Relaxed structures: Cr3Si on AlGaAs2(110)

The contact is strained to fit the semiconductor's face, in one or more orientations, and the learned potential PET-MAD chose the terminations. DFT then relaxed each cell, with the semiconductor's middle held.

A periodic cell with two interfaces (Al24As52Cr86Ga24Si24), relaxed in r2SCAN:
210
Lattice="8.0294 0 0 0 11.3334 0 1.3383 0.5677 38.9421" pbc="T T T"
Al 2.007 2.833 0
Al 6.022 2.833 0
As 0 4.245 0
As 4.015 4.245 0
Al 2.007 8.5 0
Al 6.022 8.5 0
As 0 9.911 0
As 4.015 9.911 0
As 2.007 1.422 2.007
As 6.022 1.422 2.007
Ga 4.015 5.667 2.007
Ga 8.029 5.667 2.007
As 2.007 7.089 2.007
As 6.022 7.089 2.007
Ga 4.015 11.333 2.007
Ga 8.029 11.333 2.007
Al 2.007 2.833 4.015
Al 6.022 2.833 4.015
As 4.015 4.245 4.015
As 8.029 4.245 4.015
Al 2.007 8.5 4.015
Al 6.022 8.5 4.015
As 4.015 9.911 4.015
As 8.029 9.911 4.015
As 2.007 1.422 6.022
As 6.022 1.422 6.022
Ga 4.015 5.667 6.022
Ga 8.029 5.667 6.022
As 2.007 7.089 6.022
As 6.022 7.089 6.022
Ga 4.015 11.333 6.022
Ga 8.029 11.333 6.022
Al 6.01 2.829 8.05
Al 2.06 2.857 8.03
As 8.031 4.207 7.983
Al 1.921 8.509 8.005
As 3.985 9.818 7.968
As 7.985 9.909 7.977
As 4.031 4.336 8.142
Al 6.023 8.465 8.069
Ga 7.927 5.706 9.891
As 6.061 1.277 9.976
As 2.099 1.356 9.966
Ga 3.908 6.089 9.957
Ga 4.073 11.195 9.956
Ga 8.143 11.289 9.974
As 1.748 7.287 10.087
As 6.069 7.267 10.215
As 7.698 3.915 11.71
Al 5.757 2.413 12.132
Al 1.874 2.46 12.146
As 4.439 10.01 12.203
As 0.611 10.289 12.255
As 3.477 5.961 12.413
Al 1.44 7.685 12.732
Al 6.319 8.086 12.742
Cr 6.519 11.358 13.112
Cr 3.799 0.951 13.192
Cr 3.865 3.75 13.232
Cr 1.241 4.806 13.225
Cr 7.893 2.36 13.913
Cr 6.515 4.308 13.91
Cr 3.855 8.082 13.861
Cr 2.568 9.925 13.866
Cr 1.163 0.621 13.953
Cr 5.238 6.05 14.074
Cr 7.88 6.662 14.54
Cr 7.889 9.393 14.482
Cr 5.134 1.864 14.557
Cr 2.568 2.866 14.621
Cr 5.293 10.441 14.558
Cr 2.498 5.688 14.714
Si 1.839 8.031 15.349
Si 3.182 0.453 15.436
Si 7.203 0.47 15.385
Si 8.54 4.286 15.416
Si 5.896 8.087 15.358
Si 4.54 4.224 15.484
Cr 1.151 10.365 16.109
Cr 1.166 1.892 16.188
Cr 6.564 2.861 16.15
Cr 6.572 5.722 16.151
Cr 3.914 6.635 16.197
Cr 3.841 9.428 16.161
Cr 5.206 0.471 16.918
Cr 3.852 2.357 16.944
Cr 1.206 6.169 16.946
Cr 7.887 8.036 16.917
Cr 6.538 9.925 16.911
Cr 2.52 4.266 16.959
Cr 7.893 0.966 17.715
Cr 7.86 3.777 17.725
Cr 5.213 7.567 17.721
Cr 2.549 8.528 17.695
Cr 2.509 11.334 17.736
Cr 5.229 4.748 17.754
Si 1.86 2.375 18.509
Si 5.863 2.36 18.486
Si 3.203 6.154 18.505
Si 7.227 6.155 18.492
Si 4.535 9.94 18.49
Si 8.549 9.928 18.472
Cr 3.859 0.954 19.286
Cr 3.867 3.786 19.269
Cr 1.203 4.741 19.279
Cr 1.181 7.569 19.272
Cr 6.557 8.528 19.261
Cr 6.531 11.335 19.275
Cr 6.548 4.26 20.041
Cr 3.87 8.051 20.038
Cr 1.186 0.478 20.052
Cr 7.876 2.364 20.052
Cr 5.213 6.156 20.051
Cr 2.525 9.932 20.054
Cr 5.198 1.891 20.823
Cr 2.535 2.838 20.835
Cr 2.517 5.676 20.818
Cr 7.903 6.635 20.811
Cr 7.876 9.46 20.821
Cr 5.214 10.418 20.828
Si 3.195 0.477 21.642
Si 7.215 0.481 21.619
Si 4.53 4.252 21.583
Si 8.551 4.256 21.598
Si 5.878 8.049 21.578
Si 1.865 8.053 21.603
Cr 1.181 1.886 22.384
Cr 6.556 2.842 22.369
Cr 6.528 5.675 22.352
Cr 3.885 6.637 22.365
Cr 3.844 9.45 22.377
Cr 1.206 10.413 22.39
Cr 2.531 4.275 23.148
Cr 1.202 6.162 23.131
Cr 7.889 8.029 23.14
Cr 6.514 9.918 23.135
Cr 5.205 0.51 23.174
Cr 3.854 2.376 23.169
Cr 7.877 3.783 23.92
Cr 5.23 4.761 23.886
Cr 5.208 7.553 23.895
Cr 2.553 8.518 23.945
Cr 7.843 0.952 23.981
Cr 2.503 11.324 24.033
Si 8.428 9.962 24.642
Si 1.838 2.394 24.709
Si 5.871 2.375 24.692
Si 7.246 6.147 24.653
Si 3.189 6.189 24.693
Si 4.603 9.982 24.683
Cr 3.823 3.817 25.421
Cr 1.228 4.809 25.45
Cr 6.581 8.424 25.468
Cr 3.923 1.101 25.558
Cr 1.092 7.528 25.567
Cr 6.533 11.35 25.642
Cr 6.539 4.272 26.127
Cr 1.303 0.506 26.243
Cr 5.244 6.107 26.15
Cr 3.976 8.002 26.244
Cr 7.875 2.276 26.253
As 2.333 9.645 26.254
Cr 5.303 2.114 27.008
Cr 2.492 3.01 26.963
Cr 2.615 5.753 26.99
Cr 7.791 6.483 27.035
Cr 8.002 9.323 26.951
As 5.553 9.695 27.221
As 8.55 4.212 27.731
As 4.484 4.278 27.73
As 2.984 1.054 28.116
Ga 8.566 11.178 28.615
As 7.107 1.826 28.721
Ga 5.694 6.445 28.737
As 3.562 7.65 28.695
Ga 5.189 11.525 28.805
As 7.73 8.031 28.954
Ga 1.458 6.327 29.128
Al 7.337 3.288 30.791
As 5.491 4.912 30.818
Al 3.254 8.992 30.815
As 1.324 10.521 30.909
As 1.312 4.767 30.981
As 5.255 10.421 30.97
Al 3.437 3.638 31.102
Al 7.352 9.16 31.056
Ga 1.338 0.568 32.92
Ga 5.353 0.568 32.92
As 3.346 1.99 32.92
As 7.36 1.99 32.92
Ga 1.338 6.234 32.92
Ga 5.353 6.234 32.92
As 3.346 7.657 32.92
As 7.36 7.657 32.92
Al 3.346 3.401 34.927
Al 7.36 3.401 34.927
As 1.338 4.812 34.927
As 5.353 4.812 34.927
Al 3.346 9.068 34.927
Al 7.36 9.068 34.927
As 1.338 10.479 34.927
As 5.353 10.479 34.927
Ga 1.338 0.568 36.935
Ga 5.353 0.568 36.935
As 3.346 1.99 36.935
As 7.36 1.99 36.935
Ga 1.338 6.234 36.935
Ga 5.353 6.234 36.935
As 3.346 7.657 36.935
As 7.36 7.657 36.935
